Relaxed structures: amorphous SiO2/HfO2 with an oxide layer of 75% Gd and 25% Al

Each slab has the added oxide between SiO2 below and HfO2 above. Learned potentials melted, quenched and relaxed it. DFT then relaxed only its middle, for up to 12 steps.

A slab (Al2Gd6Hf24O108Si24), relaxed in r2SCAN:
164
Lattice="10.5 0 0 0 10.5 0 0 0 29" pbc="T T F"
O 4.651 5.591 5.24
O 7.371 4.934 5.268
O 1.428 1.684 5.516
O 9.384 2.866 5.51
O 2.756 3.813 5.476
O 6.246 7.569 5.455
O 9.777 0.232 5.78
Si 6.162 5.963 5.757
O 4.251 1.66 5.942
Si 10.389 1.69 6.084
O 6.855 2.518 6.12
Si 8.045 3.649 6.097
Si 3.29 5.213 6.059
O 2.093 6.323 6.071
O 6.211 10.37 6.081
Si 2.782 2.344 6.164
O 8.3 8.687 6.228
O 0.492 8.458 6.418
Si 6.706 8.83 6.401
Si 5.757 1.38 6.555
Si 9.676 9.382 6.664
Si 1.117 7.121 7.11
O 6.214 5.723 7.363
O 8.59 4.231 7.536
O 3.717 4.89 7.589
O 10.267 6.33 7.596
O 10.495 1.789 7.715
O 2.528 2.356 7.783
O 6.161 8.542 7.898
O 5.701 1.542 8.168
O 9.468 9.701 8.234
O 0.676 4.146 8.4
Si 9.78 4.975 8.362
Si 5.046 5.304 8.395
O 2.06 7.514 8.381
Si 1.121 2.605 8.557
O 5.42 3.967 9.211
Si 6.257 7.882 9.343
O 5.301 6.531 9.445
Si 5.402 2.392 9.53
Si 9.183 8.941 9.646
O 7.859 7.953 9.67
O 9.322 5.061 9.921
Si 1.556 7.759 9.92
O 10.451 7.997 9.941
O 1.321 2.175 10.088
O 3.995 2.034 10.256
O 5.434 8.784 10.398
O 2.287 9.124 10.498
O 6.538 2.142 10.659
O 9.14 10.122 10.725
O 1.794 6.512 10.868
Si 2.633 2.178 11.096
Si 8.761 4.778 11.414
O 7.288 5.287 11.608
O 8.722 3.103 11.793
Si 5.01 8.332 11.877
O 2.36 0.842 11.997
Si 7.354 2.167 12.04
Si 2.563 9.747 11.97
O 2.373 3.389 12.116
Si 9.13 10.341 12.348
O 4.031 7.094 12.392
O 4.171 9.645 12.404
O 7.712 0.693 12.529
O 9.898 5.169 12.597
O 6.314 7.948 12.727
O 10.278 0.829 12.863
Gd 0.392 2.818 12.939
Gd 1.468 6.675 12.937
Gd 5.79 5.706 13.114
O 1.881 8.841 13.13
O 9.101 8.932 13.082
O 6.537 2.847 13.312
O 7.603 6.037 14.345
Gd 7.619 8.296 14.463
Gd 3.905 8.511 14.551
O 5.022 4.236 14.737
Hf 9.368 5.397 14.739
Si 5.878 2.888 14.813
O 5.792 9.691 14.816
O 0.177 3.848 14.89
O 10.324 7.049 14.95
O 2.453 6.532 15.071
O 5.085 6.809 15.131
O 8.459 0.422 15.329
O 4.928 1.65 15.295
O 6.951 2.831 16.074
Hf 3.962 5.468 16.071
Hf 6.591 0.222 16.168
O 2.817 3.637 16.327
O 2.651 8.887 16.303
Si 9.697 0.383 16.374
O 0.166 1.635 16.403
Hf 1.168 7.554 16.468
O 8.967 4.829 16.643
O 10.188 9.287 16.607
O 7.315 8.912 16.733
Hf 3.655 1.994 16.941
Hf 0.291 3.637 17
O 0.947 5.614 17.232
O 5.733 5.067 17.481
O 5.191 0.453 17.668
Hf 7.431 4.034 17.704
Al 8.717 8.968 17.73
O 8.759 0.309 17.838
O 2.338 0.796 17.754
O 3.52 6.335 17.791
O 9.271 3.062 18.338
Gd 3.355 9.097 18.385
O 1.532 7.763 18.544
O 4.029 2.583 18.795
O 1.429 3.47 18.765
O 9.021 7.765 18.823
O 5.159 8.074 18.99
O 6.907 2.614 19.06
Hf 1.794 5.829 19.09
Hf 5.219 6.21 19.166
Hf 5.435 1.285 19.515
Hf 8.763 1.505 19.489
Hf 1.961 1.71 19.5
O 7.332 5.527 19.663
Al 8.909 6.42 19.814
O 0.165 0.793 19.863
O 3.595 0.281 20.009
O 7.167 0.263 19.999
O 3.583 5.391 20.035
O 10.457 5.563 19.969
O 1.874 1.461 21.602
O 5.368 1.46 21.596
O 8.877 1.463 21.594
O 1.874 6.71 21.599
O 5.371 6.711 21.599
O 8.875 6.714 21.596
O 1.872 4.188 21.792
O 5.369 4.189 21.788
O 8.871 4.191 21.789
O 1.874 9.437 21.79
O 5.37 9.439 21.794
O 8.874 9.443 21.79
Hf 0.125 0.059 22.083
Hf 3.621 0.057 22.088
Hf 7.122 0.056 22.081
Hf 0.121 5.308 22.082
Hf 3.62 5.308 22.084
Hf 7.12 5.308 22.082
Hf 1.871 2.724 23.184
Hf 5.37 2.722 23.177
Hf 8.871 2.721 23.177
Hf 1.872 7.972 23.182
Hf 5.372 7.972 23.183
Hf 8.873 7.975 23.178
O 7.123 1.433 23.547
O 0.122 1.433 23.554
O 3.623 1.434 23.556
O 0.119 3.874 23.608
O 3.621 3.875 23.61
O 7.119 3.872 23.603
O 0.122 6.685 23.55
O 3.621 6.683 23.554
O 7.123 6.683 23.55
O 0.122 9.126 23.608
O 3.62 9.124 23.614
O 7.122 9.124 23.607

A slab (Al2Gd6Hf24O108Si24), relaxed in r2SCAN:
164
Lattice="10.5 0 0 0 10.5 0 0 0 29" pbc="T T F"
O 0.847 8.879 5.102
O 0.932 1.259 5.318
O 0.265 6.257 5.429
O 2.784 7.264 5.445
Si 1.23 7.497 5.872
O 1.045 3.868 6.023
Si 0.783 10.255 5.953
O 8.918 4.305 6.091
O 5.348 8.243 6.055
O 4.71 5.647 6.182
Si 10.377 4.962 6.336
Si 4.135 7.156 6.301
Si 1.398 2.364 6.447
O 9.794 10.191 6.55
O 8.168 1.87 6.673
O 2.973 2.084 6.749
O 4.761 0.127 6.839
O 6.418 3.913 6.869
Si 7.937 3.423 7.046
O 2.071 10.156 6.972
Si 5.804 9.42 7.123
O 7.31 9.97 7.054
Si 8.584 0.428 7.297
Si 3.33 0.616 7.378
Si 5.347 4.935 7.498
O 1.03 7.616 7.502
O 0.608 2.029 7.828
O 10.328 5.417 7.898
O 3.703 7.353 7.86
O 4.253 4.157 8.407
O 5.888 6.121 8.52
O 8.192 3.64 8.62
O 5.713 8.797 8.626
Si 0.256 6.779 8.667
O 9.165 0.664 8.819
Si 4.938 7.411 8.917
O 3.46 0.611 8.986
Si 10.405 1.613 9.236
O 9.605 7.492 9.588
O 1.499 6.322 9.706
Si 4.175 3.6 9.929
O 1.03 0.804 10.092
O 5.346 2.453 10.108
Si 2.64 1.167 10.234
O 2.772 2.789 10.212
O 9.921 2.807 10.229
Si 8.609 3.764 10.17
O 4.144 7.351 10.297
O 8.934 5.289 10.598
Si 2.535 7.241 10.593
O 1.84 8.655 10.635
Si 8.689 6.862 10.786
O 7.169 7.508 10.796
O 4.371 4.727 11.025
O 7.483 3.353 11.264
Si 6.203 2.359 11.481
O 9.221 9.905 11.487
O 3.07 0.431 11.585
O 6.829 0.867 11.61
Gd 0.837 9.82 12.041
O 2.758 6.687 12.166
Si 8.04 0.061 12.315
Si 7.117 7.773 12.441
O 8.72 7.155 12.495
O 5.231 2.708 12.76
O 0.975 1.526 13.005
Gd 4.597 5.332 13.044
O 7.192 9.299 13.047
O 5.912 7.053 13.17
O 0.628 7.569 13.264
O 8.729 1.084 13.405
Gd 3.623 1.241 13.467
Si 2.219 7.362 13.561
O 2.67 8.929 13.906
Si 10.271 1.236 14
O 2.884 6.274 14.591
O 0.096 10.197 14.581
Hf 9.726 7.091 14.66
O 5.195 0.605 14.841
O 5.722 4.513 14.882
O 7.949 6.166 14.852
O 0.032 5.246 15.021
O 2.426 1.034 15.394
O 9.985 2.064 15.361
O 8.588 8.62 15.536
Si 6.917 5.273 15.664
Gd 6.153 9.378 15.655
Hf 2.032 9.547 15.805
Gd 6.092 2.353 15.941
O 0.887 7.792 15.923
O 7.512 0.592 16.224
O 7.797 3.97 16.222
Hf 9.813 3.868 16.275
Hf 9.287 10.279 16.28
Gd 1.86 5.903 16.59
Al 2.481 2.141 16.705
O 3.776 9.281 16.759
O 4.072 2.83 16.913
O 6.294 6.103 16.937
O 1.274 3.431 16.997
O 0.704 10.278 17.174
O 10.097 5.571 17.499
O 6.125 9.355 17.946
O 9.452 2.582 18.047
O 3.373 6.193 18.171
O 9.056 9.527 18.191
O 6.196 2.538 18.278
O 2.459 1.53 18.382
Hf 4.17 9.335 18.796
Hf 6.106 6.082 18.866
O 2.292 8.858 18.945
Hf 4.238 2.514 18.968
Hf 0.839 2.673 19.039
Hf 0.496 9.51 19.041
Hf 9.281 5.994 19.226
O 7.672 7.296 19.231
Hf 7.896 2.618 19.293
O 7.601 4.724 19.259
Hf 7.492 9.404 19.354
O 2.464 3.85 19.477
O 4.689 0.645 19.647
O 4.916 4.485 19.701
Al 3.284 5.363 19.651
O 5.091 7.722 19.733
O 10.358 7.671 19.74
O 7.558 0.78 19.841
O 0.192 0.851 19.784
O 10.306 4.276 19.817
O 3.715 2.498 21.34
O 8.962 2.496 21.337
O 3.71 5.99 21.343
O 8.959 5.99 21.344
O 3.713 9.489 21.344
O 8.962 9.487 21.342
O 0.988 2.493 21.537
O 6.239 2.491 21.532
O 0.985 5.992 21.546
O 6.237 5.99 21.54
O 0.988 9.489 21.54
O 6.237 9.49 21.537
Hf 5.125 0.742 21.826
Hf 10.376 0.741 21.824
Hf 5.122 4.24 21.825
Hf 10.372 4.241 21.829
Hf 5.122 7.739 21.827
Hf 10.373 7.741 21.833
Hf 2.46 2.492 22.924
Hf 7.71 2.492 22.921
Hf 2.459 5.99 22.929
Hf 7.708 5.989 22.927
Hf 2.458 9.489 22.928
Hf 7.708 9.489 22.925
O 3.753 0.743 23.296
O 9.001 0.743 23.291
O 3.751 4.24 23.299
O 9.001 4.24 23.301
O 3.75 7.74 23.297
O 9 7.741 23.303
O 1.313 0.742 23.351
O 6.562 0.743 23.35
O 1.31 4.239 23.356
O 6.56 4.24 23.35
O 1.31 7.743 23.36
O 6.56 7.741 23.353
